Relaxed surfaces of VAl (Cmmm)

Miller indices refer to the conventional cell with roughly a = 3.5 Å, b = 3.9 Å, c = 4.1 Å. A slab's termination, or an adsorbate's site, needn't be the most stable one. Unless it was free, the lattice is the bulk crystal's, which may come from another functional.

A (111) slab (8 Al and 8 V atoms), relaxed in RPBE:
16
Lattice="4.8847 0 0 0.2942 5.3471 0 0 0 21.2547" pbc="T T F"
Al 2.407 1.298 7.107
Al 2.554 3.972 7.107
V 4.869 2.654 7.44
V 5.017 5.328 7.44
Al 1.061 1.14 9.499
V 3.576 2.435 9.482
Al 1.208 3.813 9.499
V 3.723 5.109 9.482
Al 4.452 0.97 11.756
V 2.084 2.348 11.772
Al 4.599 3.643 11.756
V 2.231 5.022 11.772
V 0.791 2.129 13.815
V 0.938 4.803 13.815
Al 3.106 0.811 14.148
Al 3.253 3.485 14.148

A (111) slab with Cl added as an adsorbate (16 Al, 1 Cl and 16 V atoms), relaxed in RPBE with the first 16 atoms held:
33
Lattice="-4.5905 5.3471 0 -5.1789 -5.3471 0 0 0 21.2547" pbc="T T F"
Al -7.51 -1.375 5.857
Al -2.625 -1.375 5.857
Al -7.363 1.298 5.857
Al -2.478 1.298 5.857
V -5.194 -2.693 6.19
V -5.047 -0.019 6.19
V -0.162 -0.019 6.19
V -4.9 2.654 6.19
Al -4.118 -4.207 8.249
V -6.487 -2.912 8.232
Al -3.971 -1.534 8.249
V -6.34 -0.238 8.232
V -1.455 -0.238 8.232
Al -3.823 1.14 8.249
V -6.193 2.435 8.232
Al -3.676 3.813 8.249
Al -5.621 -4.38 10.498
Al -5.462 -1.711 10.529
V -7.842 -0.327 10.503
Al -5.319 0.952 10.489
V -2.794 2.338 10.496
Al -5.148 3.634 10.464
V -3.084 -2.999 10.575
V -2.933 -0.344 10.578
V -9.19 -0.523 12.546
V -4.131 2.071 12.541
V -4.455 -3.261 12.629
V -4.322 -0.522 12.649
Al -6.907 -1.862 12.845
Al -1.846 -1.856 12.828
Al -6.698 0.785 12.848
Al -1.798 0.843 12.877
Cl -3.676 -1.883 14.57
